Relaxed structures from a DFT study of BCl3 adsorbed on hydroxylated β-Ga2O3(010), with 5.8 terminal OH and 5.8 bridging OH per nm²

They can include metastable forms and reference structures, such as a clean host or a free molecule. Learned potentials proposed many of the starting structures, and made any amorphous part.

A slab (BCl3Ga48H32O88), relaxed in r2SCAN+rVV10 with the first 64 atoms held:
172
Lattice="11.595 0 0 -2.9132 11.8541 0 0 0 33" pbc="T T F"
H 0.086 2.013 5
H 5.877 2.017 5.003
H 3.481 5.823 5.08
H 9.279 5.826 5.08
H 0.776 6.104 5.14
H 6.575 6.106 5.142
H 3.143 9.469 5.338
H 8.938 9.467 5.337
O 2.661 6.245 5.365
O 8.458 6.245 5.366
O -0.102 5.953 5.536
O 5.697 5.956 5.538
O 2.764 10.25 5.752
O 8.56 10.249 5.751
O -0.211 1.915 5.909
O 5.583 1.913 5.912
H -0.789 7.461 6.334
H 5.008 7.463 6.335
H 4.661 0.448 6.402
H 10.461 0.448 6.402
H -1.98 11.414 6.382
H 3.818 11.414 6.382
H 4.384 3.201 6.571
H 10.173 3.206 6.567
Ga 0.117 4.928 7.009
Ga 5.914 4.929 7.009
Ga 2.827 6.977 6.999
Ga 8.624 6.977 7
O 1.466 0.061 7.066
O 7.263 0.061 7.067
O -1.32 7.886 7.054
O 4.476 7.888 7.054
O 1.3 11.826 7.138
O 7.098 11.827 7.137
O 1.547 3.789 7.156
O 7.344 3.789 7.156
O 4.306 3.982 7.152
O 10.102 3.982 7.155
O 1.374 8.075 7.207
O 7.172 8.075 7.207
Ga 1.709 9.922 7.244
Ga 7.506 9.922 7.244
Ga 1.116 1.959 7.26
Ga 6.912 1.959 7.261
Ga 2.921 4.041 8.534
Ga 8.717 4.042 8.535
Ga 4.236 1.048 8.644
Ga 10.034 1.049 8.644
O 2.686 2.036 8.598
O 8.483 2.036 8.598
O 0.06 5.902 8.586
O 5.857 5.903 8.587
O 2.857 5.961 8.554
O 8.654 5.961 8.554
Ga -0.029 7.827 8.558
Ga 5.768 7.827 8.558
O 0.17 9.835 8.603
O 5.967 9.835 8.604
Ga -1.381 10.825 8.586
Ga 4.416 10.825 8.587
O 2.834 9.941 8.747
O 8.632 9.941 8.747
O 0.025 1.931 8.768
O 5.823 1.93 8.769
O 4.151 3.966 10.045
O 9.943 3.978 10.049
O -1.289 7.887 10.038
O 4.505 7.882 10.036
O 1.536 3.839 10.134
O 7.335 3.841 10.13
Ga -0.039 4.836 10.069
Ga 5.76 4.831 10.065
Ga 2.9 7.005 10.066
Ga 8.699 7.011 10.067
O 1.338 8.019 10.139
O 7.127 8.02 10.136
O 10.071 0.049 10.185
O 4.265 0.052 10.188
Ga 1.328 1.864 10.219
Ga 7.128 1.858 10.222
Ga 1.558 9.999 10.213
Ga 7.342 9.996 10.211
O -1.406 11.812 10.158
O 4.401 11.806 10.182
Ga 2.98 4.028 11.555
Ga 8.765 4.054 11.56
O 0.049 5.907 11.563
O 2.803 5.94 11.569
O 5.841 5.9 11.557
O 8.618 5.973 11.584
Ga -0.115 7.826 11.563
Ga 5.678 7.819 11.555
O 0.101 9.804 11.648
Ga 4.345 1.049 11.74
Ga 10.14 1.066 11.723
O 0.165 1.915 11.744
O 2.772 2.052 11.668
O 8.566 2.065 11.664
O 5.882 9.808 11.668
O 8.502 9.94 11.74
O 2.713 9.982 11.734
Ga -1.474 10.8 11.708
O 5.968 1.898 11.752
Ga 4.327 10.846 11.787
O 4.272 4.02 13.01
O 10.079 4.025 12.994
O 4.392 7.78 12.995
O -1.404 7.853 13.015
O 7.412 3.953 13.144
Ga 0.07 4.907 13.087
Ga 5.854 4.924 13.095
Ga 2.789 6.94 13.104
Ga 8.604 6.975 13.126
O 1.25 7.935 13.144
O 7.036 7.931 13.144
O 10.059 0.027 13.242
O 1.606 3.895 13.175
Ga 1.487 9.955 13.243
Ga 7.242 9.95 13.228
O 4.28 0.034 13.282
Ga 1.379 1.878 13.261
Ga 7.187 1.935 13.265
O -1.428 11.812 13.264
O 7.309 0.002 13.376
Ga 3.165 3.988 14.509
Ga 9.01 4.047 14.517
Ga 5.462 7.846 14.515
Ga -0.3 7.859 14.531
O 2.94 9.819 14.508
O 2.739 2.159 14.634
O 8.545 2.25 14.612
O 0.092 5.966 14.607
O 0.105 9.687 14.591
O 5.879 9.65 14.596
O -0.026 1.88 14.674
O 5.801 2.013 14.65
O 2.818 5.879 14.652
O 8.645 5.923 14.682
O 5.874 5.959 14.653
O 8.598 9.875 14.663
Ga 9.913 1.043 14.774
Ga 4.202 1.064 14.808
Ga -1.361 10.781 14.8
Ga 4.534 10.847 14.954
H -0.094 2.676 15.242
H 5.726 2.797 15.225
H 2.84 9.16 15.211
H -0.34 5.479 15.35
H 5.39 5.472 15.362
H 3.296 6.376 15.367
H 9.162 6.428 15.376
H 8.147 9.803 15.531
O 10.359 4.06 15.839
O 4.464 4.066 15.882
O 4.211 7.716 15.912
O -1.358 7.55 16.02
O 6.223 11.845 16.053
O 4.359 0.281 16.432
O -1.075 11.419 16.449
H -1.601 8.302 16.568
O 3.646 11.143 16.578
H 2.619 11.518 16.56
H 10.117 3.801 16.733
H 0.572 11.746 16.681
H 1.144 0.126 16.827
H 4.181 3.849 16.774
H 4.517 7.953 16.792
H 4.154 11.556 17.311
B 6.736 11.698 17.348
Cl 7.482 9.962 17.607
Cl 11.001 1.156 17.682
Cl 8.387 0.117 18.723

A slab (BCl3Ga48H32O88), relaxed in r2SCAN+rVV10 with the first 64 atoms held:
172
Lattice="11.595 0 0 -2.9132 11.8541 0 0 0 33" pbc="T T F"
H 0.086 2.013 5
H 5.877 2.017 5.003
H 3.481 5.823 5.08
H 9.279 5.826 5.08
H 0.776 6.104 5.14
H 6.575 6.106 5.142
H 3.143 9.469 5.338
H 8.938 9.467 5.337
O 2.661 6.245 5.365
O 8.458 6.245 5.366
O -0.102 5.953 5.536
O 5.697 5.956 5.538
O 2.764 10.25 5.752
O 8.56 10.249 5.751
O -0.211 1.915 5.909
O 5.583 1.913 5.912
H -0.789 7.461 6.334
H 5.008 7.463 6.335
H 4.661 0.448 6.402
H 10.461 0.448 6.402
H -1.98 11.414 6.382
H 3.818 11.414 6.382
H 4.384 3.201 6.571
H 10.173 3.206 6.567
Ga 0.117 4.928 7.009
Ga 5.914 4.929 7.009
Ga 2.827 6.977 6.999
Ga 8.624 6.977 7
O 1.466 0.061 7.066
O 7.263 0.061 7.067
O -1.32 7.886 7.054
O 4.476 7.888 7.054
O 1.3 11.826 7.138
O 7.098 11.827 7.137
O 1.547 3.789 7.156
O 7.344 3.789 7.156
O 4.306 3.982 7.152
O 10.102 3.982 7.155
O 1.374 8.075 7.207
O 7.172 8.075 7.207
Ga 1.709 9.922 7.244
Ga 7.506 9.922 7.244
Ga 1.116 1.959 7.26
Ga 6.912 1.959 7.261
Ga 2.921 4.041 8.534
Ga 8.717 4.042 8.535
Ga 4.236 1.048 8.644
Ga 10.034 1.049 8.644
O 2.686 2.036 8.598
O 8.483 2.036 8.598
O 0.06 5.902 8.586
O 5.857 5.903 8.587
O 2.857 5.961 8.554
O 8.654 5.961 8.554
Ga -0.029 7.827 8.558
Ga 5.768 7.827 8.558
O 0.17 9.835 8.603
O 5.967 9.835 8.604
Ga -1.381 10.825 8.586
Ga 4.416 10.825 8.587
O 2.834 9.941 8.747
O 8.632 9.941 8.747
O 0.025 1.931 8.768
O 5.823 1.93 8.769
O -1.289 7.899 10.033
O 1.544 3.85 10.128
O 7.337 3.862 10.13
O 4.16 3.993 10.056
O 9.941 3.982 10.055
Ga -0.04 4.834 10.066
Ga 5.77 4.867 10.107
Ga 2.899 7.002 10.069
Ga 8.704 7.017 10.057
O 4.517 7.856 10.059
O 1.333 8.011 10.134
O 7.123 8.004 10.143
O 10.066 0.045 10.185
O 4.273 0.052 10.19
Ga 1.329 1.867 10.211
Ga 7.116 1.879 10.217
Ga 1.551 9.995 10.211
Ga 7.337 9.988 10.212
O -1.403 11.81 10.156
O 4.39 11.82 10.153
O 2.772 2.067 11.647
O 8.555 2.075 11.641
Ga 2.988 4.041 11.551
Ga 8.758 4.07 11.572
O 0.035 5.912 11.558
O 2.807 5.955 11.587
O 8.614 5.988 11.575
Ga -0.113 7.829 11.556
Ga 5.686 7.797 11.592
O 0.104 9.805 11.642
O 5.888 9.789 11.647
Ga 4.346 1.062 11.736
Ga 10.13 1.078 11.718
O 0.16 1.92 11.721
O 5.941 1.963 11.739
O 5.833 5.87 11.662
O 2.712 9.932 11.727
O 8.502 9.916 11.737
Ga -1.48 10.787 11.7
Ga 4.32 10.804 11.702
O 10.031 4.002 13.019
O -1.392 7.883 13.004
O 1.541 3.9 13.137
O 4.214 4.035 13.102
Ga -0.007 4.915 13.08
Ga 2.818 6.967 13.116
Ga 8.612 7.004 13.103
O 4.434 7.793 13.059
O 7.288 0.001 13.218
O 10.086 0.04 13.232
Ga 1.38 1.85 13.225
Ga 7.217 1.918 13.217
O 7.407 3.941 13.177
Ga 5.826 4.873 13.222
O 1.268 7.954 13.166
O 7.034 7.951 13.198
Ga 1.458 9.964 13.242
Ga 7.247 9.976 13.228
O -1.431 11.803 13.243
O 4.3 0.032 13.266
O 2.818 2.128 14.526
Ga 2.914 4.006 14.458
Ga -0.291 7.866 14.529
O 8.59 2.146 14.587
Ga 8.936 4.012 14.58
O 2.874 5.887 14.649
O 8.716 5.939 14.606
O 0.132 5.972 14.592
Ga 5.523 7.93 14.594
O 0.059 9.71 14.592
O 5.859 9.773 14.586
O 2.82 9.909 14.613
O 0.045 1.96 14.651
O 5.855 2.061 14.655
O 8.558 9.898 14.731
Ga 4.274 1.042 14.816
Ga 10.022 1.03 14.799
O 5.793 5.885 14.833
Ga -1.387 10.812 14.815
Ga 4.4 10.875 14.792
H -0.108 2.795 15.152
H 2.949 9.103 15.163
H -0.319 5.467 15.314
H 3.33 6.444 15.34
H 9.205 6.451 15.319
H 6.384 1.924 15.46
H 8.012 10.268 15.461
O 10.417 4.03 15.788
O 4.021 7.907 15.768
O -1.326 7.515 16.022
B 6.172 5.7 16.164
O 10.203 0.016 16.285
O 4.391 11.816 16.328
O 2.391 3.845 16.406
H -1.743 8.275 16.437
O -1.269 11.618 16.418
O 4.425 0.413 16.484
Cl 7.288 4.229 16.546
H 2.433 2.889 16.577
H 0.776 0.079 16.702
H 10.185 4.044 16.721
Cl 6.962 7.349 16.731
H 4.244 7.9 16.704
H 3.494 11.806 16.702
H 6.426 11.759 16.712
H 3.57 0.065 16.782
H 3.063 4.29 16.968
Cl 4.743 5.418 17.436

A slab (BCl3Ga48H32O88), relaxed in r2SCAN+rVV10 with the first 64 atoms held:
172
Lattice="11.595 0 0 -2.9132 11.8541 0 0 0 33" pbc="T T F"
H 0.086 2.013 5
H 5.877 2.017 5.003
H 3.481 5.823 5.08
H 9.279 5.826 5.08
H 0.776 6.104 5.14
H 6.575 6.106 5.142
H 3.143 9.469 5.338
H 8.938 9.467 5.337
O 2.661 6.245 5.365
O 8.458 6.245 5.366
O -0.102 5.953 5.536
O 5.697 5.956 5.538
O 2.764 10.25 5.752
O 8.56 10.249 5.751
O -0.211 1.915 5.909
O 5.583 1.913 5.912
H -0.789 7.461 6.334
H 5.008 7.463 6.335
H 4.661 0.448 6.402
H 10.461 0.448 6.402
H -1.98 11.414 6.382
H 3.818 11.414 6.382
H 4.384 3.201 6.571
H 10.173 3.206 6.567
Ga 0.117 4.928 7.009
Ga 5.914 4.929 7.009
Ga 2.827 6.977 6.999
Ga 8.624 6.977 7
O 1.466 0.061 7.066
O 7.263 0.061 7.067
O -1.32 7.886 7.054
O 4.476 7.888 7.054
O 1.3 11.826 7.138
O 7.098 11.827 7.137
O 1.547 3.789 7.156
O 7.344 3.789 7.156
O 4.306 3.982 7.152
O 10.102 3.982 7.155
O 1.374 8.075 7.207
O 7.172 8.075 7.207
Ga 1.709 9.922 7.244
Ga 7.506 9.922 7.244
Ga 1.116 1.959 7.26
Ga 6.912 1.959 7.261
Ga 2.921 4.041 8.534
Ga 8.717 4.042 8.535
Ga 4.236 1.048 8.644
Ga 10.034 1.049 8.644
O 2.686 2.036 8.598
O 8.483 2.036 8.598
O 0.06 5.902 8.586
O 5.857 5.903 8.587
O 2.857 5.961 8.554
O 8.654 5.961 8.554
Ga -0.029 7.827 8.558
Ga 5.768 7.827 8.558
O 0.17 9.835 8.603
O 5.967 9.835 8.604
Ga -1.381 10.825 8.586
Ga 4.416 10.825 8.587
O 2.834 9.941 8.747
O 8.632 9.941 8.747
O 0.025 1.931 8.768
O 5.823 1.93 8.769
O 9.949 3.969 10.047
O -1.291 7.887 10.035
O 4.511 7.88 10.042
O 1.537 3.847 10.133
O 7.337 3.84 10.133
O 4.145 3.982 10.054
Ga -0.037 4.838 10.071
Ga 5.759 4.841 10.079
Ga 2.901 7.009 10.067
Ga 8.7 7.009 10.062
O 1.33 8.021 10.138
O 7.131 8.012 10.138
O 4.275 0.049 10.183
O 10.062 0.049 10.187
Ga 1.328 1.868 10.219
Ga 7.126 1.866 10.216
Ga 1.544 9.995 10.213
Ga 7.347 9.992 10.209
O -1.4 11.813 10.168
O 4.391 11.813 10.157
Ga 8.778 4.037 11.557
Ga 2.973 4.06 11.574
O 0.042 5.906 11.568
O 5.842 5.885 11.591
O 8.61 5.948 11.565
O 2.812 5.977 11.586
Ga -0.12 7.826 11.558
Ga 5.681 7.805 11.571
O 5.897 9.798 11.643
Ga 10.152 1.043 11.737
Ga 4.343 1.075 11.713
O 0.171 1.902 11.749
O 5.965 1.923 11.746
O 8.577 2.049 11.67
O 2.767 2.067 11.655
O 0.084 9.814 11.661
O 2.701 9.944 11.746
O 8.5 9.972 11.732
Ga 4.323 10.794 11.703
Ga -1.479 10.837 11.751
O 4.264 4.005 13.018
O 10.07 4.023 13.013
O -1.413 7.812 12.997
O 4.389 7.861 13.012
Ga 0.062 4.919 13.103
Ga 5.853 4.879 13.127
Ga 8.588 6.946 13.097
Ga 2.798 6.992 13.121
O 7.036 7.918 13.143
O 4.266 0.05 13.236
Ga 7.207 1.878 13.235
O 1.613 3.939 13.157
O 7.42 3.901 13.165
O 1.231 7.96 13.152
Ga 7.254 9.936 13.231
Ga 1.443 9.979 13.238
O 10.088 0.03 13.292
Ga 1.415 1.926 13.254
O -1.421 11.844 13.328
O 4.393 11.809 13.251
Ga 8.958 4.006 14.509
Ga 5.474 7.836 14.546
Ga -0.326 7.868 14.51
O 8.671 9.805 14.54
O 0.017 2.038 14.629
O 2.77 2.209 14.608
O 8.545 2.165 14.649
Ga 3.189 4.04 14.558
O 2.81 5.936 14.645
O 5.854 5.937 14.648
O 8.604 5.894 14.649
O 0.055 5.976 14.646
O 0.076 9.691 14.611
O 5.891 9.669 14.581
O 5.836 1.936 14.668
O 2.798 9.909 14.687
Ga 4.186 1.066 14.774
Ga 10.021 1.099 14.782
Ga 4.446 10.78 14.794
Ga -1.35 10.81 14.877
H -0.029 2.804 15.228
H 8.636 9.098 15.204
H -0.421 5.487 15.36
H 5.379 5.464 15.384
H 3.291 6.414 15.375
H 9.083 6.391 15.361
H 6.231 2.037 15.548
H 2.348 9.899 15.556
O 10.254 4.078 15.882
O -1.597 7.751 15.895
O 4.286 4.285 16.014
O 4.401 7.58 16.019
O 3.787 0.012 16.157
O 4.892 11.527 16.366
O 10.252 0.35 16.453
O -1.981 11.354 16.489
H 4.428 3.559 16.63
H 4.174 8.336 16.568
H 8.32 11.749 16.57
H 6.496 11.724 16.689
H 9.964 3.916 16.784
H -1.31 7.996 16.779
H 7.127 0.137 16.882
H -1.35 11.735 17.127
B 1.332 11.832 17.449
Cl 5.573 1.413 17.762
Cl 2.193 10.167 17.814
Cl 2.927 0.253 18.742

A slab (BCl3Ga48H32O88), relaxed in r2SCAN+rVV10 with the first 64 atoms held:
172
Lattice="11.595 0 0 -2.9132 11.8541 0 0 0 33" pbc="T T F"
H 0.086 2.013 5
H 5.877 2.017 5.003
H 3.481 5.823 5.08
H 9.279 5.826 5.08
H 0.776 6.104 5.14
H 6.575 6.106 5.142
H 3.143 9.469 5.338
H 8.938 9.467 5.337
O 2.661 6.245 5.365
O 8.458 6.245 5.366
O -0.102 5.953 5.536
O 5.697 5.956 5.538
O 2.764 10.25 5.752
O 8.56 10.249 5.751
O -0.211 1.915 5.909
O 5.583 1.913 5.912
H -0.789 7.461 6.334
H 5.008 7.463 6.335
H 4.661 0.448 6.402
H 10.461 0.448 6.402
H -1.98 11.414 6.382
H 3.818 11.414 6.382
H 4.384 3.201 6.571
H 10.173 3.206 6.567
Ga 0.117 4.928 7.009
Ga 5.914 4.929 7.009
Ga 2.827 6.977 6.999
Ga 8.624 6.977 7
O 1.466 0.061 7.066
O 7.263 0.061 7.067
O -1.32 7.886 7.054
O 4.476 7.888 7.054
O 1.3 11.826 7.138
O 7.098 11.827 7.137
O 1.547 3.789 7.156
O 7.344 3.789 7.156
O 4.306 3.982 7.152
O 10.102 3.982 7.155
O 1.374 8.075 7.207
O 7.172 8.075 7.207
Ga 1.709 9.922 7.244
Ga 7.506 9.922 7.244
Ga 1.116 1.959 7.26
Ga 6.912 1.959 7.261
Ga 2.921 4.041 8.534
Ga 8.717 4.042 8.535
Ga 4.236 1.048 8.644
Ga 10.034 1.049 8.644
O 2.686 2.036 8.598
O 8.483 2.036 8.598
O 0.06 5.902 8.586
O 5.857 5.903 8.587
O 2.857 5.961 8.554
O 8.654 5.961 8.554
Ga -0.029 7.827 8.558
Ga 5.768 7.827 8.558
O 0.17 9.835 8.603
O 5.967 9.835 8.604
Ga -1.381 10.825 8.586
Ga 4.416 10.825 8.587
O 2.834 9.941 8.747
O 8.632 9.941 8.747
O 0.025 1.931 8.768
O 5.823 1.93 8.769
O -1.289 7.883 10.039
O 4.511 7.876 10.043
O 1.544 3.848 10.136
O 7.335 3.852 10.131
O 4.149 3.982 10.064
O 9.944 3.982 10.052
Ga -0.033 4.836 10.071
Ga 5.759 4.847 10.081
Ga 2.901 7.002 10.068
Ga 8.701 7.01 10.061
O 1.331 8.008 10.132
O 7.129 8.012 10.139
O 4.279 0.049 10.189
O 10.07 0.053 10.19
Ga 1.328 1.874 10.22
Ga 7.12 1.874 10.219
Ga 1.546 9.99 10.21
Ga 7.345 9.996 10.214
O -1.401 11.817 10.154
O 4.39 11.82 10.152
Ga 2.991 4.047 11.59
Ga 8.766 4.054 11.56
O 0.041 5.891 11.578
O 5.83 5.885 11.601
O 2.813 5.962 11.585
O 8.598 5.969 11.578
Ga -0.113 7.811 11.562
Ga 5.684 7.812 11.565
O 0.095 9.798 11.637
O 5.895 9.802 11.64
Ga 4.351 1.056 11.737
Ga 10.15 1.073 11.731
O 0.175 1.927 11.749
O 5.953 1.951 11.748
O 2.779 2.062 11.656
O 8.567 2.068 11.653
O 2.709 9.923 11.736
O 8.503 9.944 11.746
Ga -1.474 10.803 11.703
Ga 4.319 10.797 11.692
O 10.051 4.031 13.014
O -1.416 7.846 13.004
O 4.398 7.847 13.01
O 4.227 4.03 13.103
Ga 0.058 4.881 13.103
Ga 5.826 4.863 13.129
Ga 2.798 6.983 13.11
Ga 8.591 6.988 13.099
O 1.232 7.944 13.141
Ga 1.447 1.869 13.241
Ga 7.213 1.89 13.23
O 1.614 3.907 13.175
O 7.415 3.919 13.181
O 7.043 7.977 13.164
Ga 1.442 9.957 13.228
Ga 7.244 9.987 13.238
O -1.41 11.809 13.25
O 4.38 11.823 13.223
O 4.293 0.031 13.257
O 10.083 0.059 13.262
Ga 8.974 3.987 14.527
Ga -0.317 7.843 14.527
Ga 5.481 7.882 14.526
O 0.067 1.978 14.635
O 2.847 2.144 14.586
O 8.582 2.148 14.61
Ga 3.029 4.029 14.596
O 0.073 5.953 14.615
O 2.893 5.954 14.643
O 0.037 9.676 14.578
O 5.834 9.724 14.591
O 5.894 1.978 14.707
O 5.95 5.942 14.665
O 8.543 5.939 14.68
O 2.755 9.857 14.717
Ga 4.266 1.034 14.84
Ga 10.04 1.061 14.831
O 8.536 9.921 14.75
Ga -1.392 10.807 14.813
Ga 4.374 10.817 14.78
H 6.908 5.919 14.912
H 9.119 6.463 15.345
H 0.354 2.454 15.43
H -0.368 5.469 15.357
H 3.378 6.475 15.353
H 2.205 10.299 15.422
H 6.441 1.766 15.484
H 8.005 10.348 15.466
O 10.175 4.115 15.927
O -1.458 7.508 15.964
O 4.457 7.522 16.014
O 4.296 4.153 16.147
H 4.836 4.963 16.109
O 1.579 11.709 16.198
O 10.231 0.008 16.282
O 4.445 11.77 16.314
H -1.843 8.282 16.385
O -1.178 11.556 16.427
H 4.078 8.272 16.482
H 0.736 11.638 16.68
H 6.455 11.743 16.711
H 0.934 0.105 16.779
Cl 1.669 4.027 16.766
H 9.829 4.245 16.814
H 3.582 11.755 16.755
B 3.558 3.98 17.408
Cl 3.865 2.336 18.111
Cl 3.819 5.348 18.558

A slab (Ga48H32O88), relaxed in r2SCAN+rVV10 with the first 64 atoms held:
168
Lattice="11.595 0 0 -2.9132 11.8541 0 0 0 29" pbc="T T F"
H 0.086 2.013 5
H 5.877 2.017 5.003
H 3.481 5.823 5.08
H 9.279 5.826 5.08
H 0.776 6.104 5.14
H 6.575 6.106 5.142
H 3.143 9.469 5.338
H 8.938 9.467 5.337
O 2.661 6.245 5.365
O 8.458 6.245 5.366
O -0.102 5.953 5.536
O 5.697 5.956 5.538
O 2.764 10.25 5.752
O 8.56 10.249 5.751
O -0.211 1.915 5.909
O 5.583 1.913 5.912
H -0.789 7.461 6.334
H 5.008 7.463 6.335
H 4.661 0.448 6.402
H 10.461 0.448 6.402
H -1.98 11.414 6.382
H 3.818 11.414 6.382
H 4.384 3.201 6.571
H 10.173 3.206 6.567
Ga 0.117 4.928 7.009
Ga 5.914 4.929 7.009
Ga 2.827 6.977 6.999
Ga 8.624 6.977 7
O 1.466 0.061 7.066
O 7.263 0.061 7.067
O -1.32 7.886 7.054
O 4.476 7.888 7.054
O 1.3 11.826 7.138
O 7.098 11.827 7.137
O 1.547 3.789 7.156
O 7.344 3.789 7.156
O 4.306 3.982 7.152
O 10.102 3.982 7.155
O 1.374 8.075 7.207
O 7.172 8.075 7.207
Ga 1.709 9.922 7.244
Ga 7.506 9.922 7.244
Ga 1.116 1.959 7.26
Ga 6.912 1.959 7.261
Ga 2.921 4.041 8.534
Ga 8.717 4.042 8.535
Ga 4.236 1.048 8.644
Ga 10.034 1.049 8.644
O 2.686 2.036 8.598
O 8.483 2.036 8.598
O 0.06 5.902 8.586
O 5.857 5.903 8.587
O 2.857 5.961 8.554
O 8.654 5.961 8.554
Ga -0.029 7.827 8.558
Ga 5.768 7.827 8.558
O 0.17 9.835 8.603
O 5.967 9.835 8.604
Ga -1.381 10.825 8.586
Ga 4.416 10.825 8.587
O 2.834 9.941 8.747
O 8.632 9.941 8.747
O 0.025 1.931 8.768
O 5.823 1.93 8.769
O 4.149 3.963 10.043
O 9.95 3.981 10.045
O -1.287 7.892 10.037
O 4.502 7.879 10.034
O 1.533 3.839 10.141
O 7.337 3.84 10.122
Ga -0.037 4.846 10.073
Ga 5.761 4.824 10.058
Ga 2.9 7 10.07
Ga 8.7 7.017 10.06
O 1.343 8.023 10.149
O 7.125 8.016 10.124
O 10.077 0.046 10.183
O 4.266 0.053 10.194
Ga 1.322 1.865 10.227
Ga 7.127 1.853 10.222
Ga 1.566 10.002 10.229
Ga 7.341 9.994 10.207
O -1.409 11.815 10.157
O 4.401 11.802 10.184
Ga 8.767 4.051 11.548
O 5.83 5.894 11.549
Ga 5.68 7.813 11.545
Ga 2.982 4.013 11.551
O 0.062 5.929 11.565
O 2.792 5.927 11.572
O 8.634 5.971 11.571
Ga -0.117 7.85 11.562
Ga 4.343 1.047 11.749
Ga 10.136 1.058 11.726
O 2.768 2.049 11.673
O 8.57 2.07 11.651
O 0.107 9.805 11.659
O 5.884 9.798 11.659
O 8.515 9.911 11.73
Ga -1.471 10.793 11.697
O 0.157 1.923 11.757
O 5.961 1.908 11.75
O 2.72 9.985 11.755
Ga 4.336 10.851 11.8
O 4.267 4.009 13.012
O 10.091 4.037 12.982
O 4.38 7.773 12.982
O -1.395 7.864 13.027
O 7.412 3.968 13.122
Ga 0.079 4.916 13.078
Ga 5.847 4.919 13.084
Ga 2.785 6.924 13.105
Ga 8.615 6.97 13.108
O 7.042 7.903 13.106
O 10.091 0.003 13.222
O 1.591 3.873 13.195
O 1.277 7.967 13.194
Ga 7.244 9.927 13.207
O -1.436 11.813 13.248
O 4.275 0.035 13.299
Ga 1.345 1.871 13.284
Ga 7.193 1.932 13.257
Ga 1.554 9.971 13.307
O 7.328 0.016 13.36
Ga 3.157 3.964 14.506
Ga 9.008 4.058 14.489
Ga 5.45 7.827 14.495
Ga -0.277 7.866 14.533
O 8.553 2.281 14.577
O 2.813 5.853 14.645
O 0.106 5.971 14.601
O 5.912 9.59 14.585
O 0.104 9.704 14.64
O 3.006 9.942 14.593
O 5.807 2.008 14.658
O 2.728 2.136 14.652
O 5.865 5.949 14.652
O 8.65 5.932 14.678
O 8.595 9.852 14.71
Ga 4.214 1.048 14.835
Ga 9.842 0.971 14.8
O -0.056 1.821 14.785
Ga -1.365 10.798 14.784
Ga 4.704 10.949 15.023
H 5.724 2.804 15.213
H 3 9.175 15.189
H -0.201 2.675 15.251
H -0.337 5.469 15.328
H 5.372 5.469 15.358
H 3.27 6.355 15.367
H 9.2 6.435 15.351
H 8.022 10.063 15.466
O 10.366 4.064 15.832
O 4.448 4.058 15.89
O 4.173 7.698 15.885
O -1.33 7.524 16.034
O 6.097 11.799 15.979
H 1.238 0.659 16.301
O -1.267 11.642 16.378
O 4.368 0.32 16.485
H -1.703 8.302 16.457
H 10.071 4.023 16.745
H 4.413 8.047 16.747
H 2.791 11.509 16.723
H 0.581 11.821 16.739
H 4.169 3.777 16.766
O 3.75 11.145 16.774
H 4.336 11.783 17.208
